Relaxed surfaces of ScHfN2 (R-3m)

Miller indices refer to the conventional cell with roughly a = 3.2 Å, c = 15.6 Å. A slab's termination, or an adsorbate's site, needn't be the most stable one. Unless it was free, the lattice is the bulk crystal's, which may come from another functional.

A (10-14) slab with O added as an adsorbate (Hf8N16OSc8), relaxed in r2SCAN with the first 16 atoms held:
33
Lattice="6.3762 0 0 0 6.3798 0 0 0 21.7946" pbc="T T F"
Sc 1.594 1.61 6.338
Sc 4.782 1.61 6.338
N 0 3.246 6.255
N 3.188 3.246 6.255
N 0 6.348 6.273
N 3.188 6.348 6.273
Hf 1.594 4.785 6.381
Hf 4.782 4.785 6.381
N 1.594 1.602 8.469
N 4.782 1.602 8.469
N 1.594 4.798 8.451
N 4.782 4.798 8.451
Hf 0 0.037 8.568
Hf 3.188 0.037 8.568
Sc 0 3.165 8.561
Sc 3.188 3.165 8.561
N 0.018 0.013 10.785
N 3.17 0.013 10.785
Hf 1.594 1.625 10.802
Hf 4.782 1.616 10.768
Sc 1.594 4.754 10.806
Sc 4.782 4.773 10.761
N 0 3.173 10.875
N 3.188 3.173 10.875
N 4.782 1.468 12.841
N 4.782 4.89 12.832
Sc 3.203 6.36 12.937
Sc 6.361 6.36 12.937
N 1.594 1.658 13.054
N 1.594 4.71 13.108
Hf 3.291 3.2 13.239
Hf 6.273 3.2 13.239
O 4.782 3.183 14.625

A (10-14) slab with O added as an adsorbate (Hf8N16OSc8), relaxed in r2SCAN with the first 16 atoms held:
33
Lattice="6.3762 0 0 0 6.3798 0 0 0 21.7946" pbc="T T F"
Sc 1.594 1.61 6.338
Sc 4.782 1.61 6.338
N 0 3.246 6.255
N 3.188 3.246 6.255
N 0 6.348 6.273
N 3.188 6.348 6.273
Hf 1.594 4.785 6.381
Hf 4.782 4.785 6.381
N 1.594 1.602 8.469
N 4.782 1.602 8.469
N 1.594 4.798 8.451
N 4.782 4.798 8.451
Hf 0 0.037 8.568
Hf 3.188 0.037 8.568
Sc 0 3.165 8.561
Sc 3.188 3.165 8.561
N 0 3.163 10.724
N 0 0.013 10.842
N 3.188 0.022 10.799
Hf 1.564 1.608 10.79
Hf 4.813 1.608 10.79
Sc 1.561 4.781 10.792
Sc 4.816 4.781 10.792
N 3.188 3.186 10.86
N 1.625 1.613 12.972
N 4.751 1.613 12.972
Hf 3.188 3.219 12.964
N 1.631 4.77 13.004
N 4.745 4.77 13.005
Sc 0 6.374 13.016
Sc 3.188 6.372 12.999
Hf 0 3.197 13.478
O 0.002 3.14 15.256

A (10-14) slab with O added as an adsorbate (Hf8N16OSc8), relaxed in r2SCAN with the first 16 atoms held:
33
Lattice="6.3762 0 0 0 6.3798 0 0 0 21.7946" pbc="T T F"
Sc 1.594 1.61 6.338
Sc 4.782 1.61 6.338
N 0 3.246 6.255
N 3.188 3.246 6.255
N 0 6.348 6.273
N 3.188 6.348 6.273
Hf 1.594 4.785 6.381
Hf 4.782 4.785 6.381
N 1.594 1.602 8.469
N 4.782 1.602 8.469
N 1.594 4.798 8.451
N 4.782 4.798 8.451
Hf 0 0.037 8.568
Hf 3.188 0.037 8.568
Sc 0 3.165 8.561
Sc 3.188 3.165 8.561
N 0 0.027 10.831
N 3.188 0.003 10.794
Hf 1.562 1.587 10.769
Hf 4.814 1.587 10.769
N 3.188 3.203 10.827
Sc 1.546 4.808 10.8
Sc 4.83 4.808 10.8
N 0 3.178 10.859
N 1.73 1.619 12.867
N 4.646 1.619 12.867
Hf 3.188 3.206 12.918
Sc 3.188 6.37 12.951
N 1.596 4.733 13.109
N 4.78 4.733 13.109
Hf 0 3.158 13.268
Sc 0 0.216 13.383
O 0 1.797 14.677
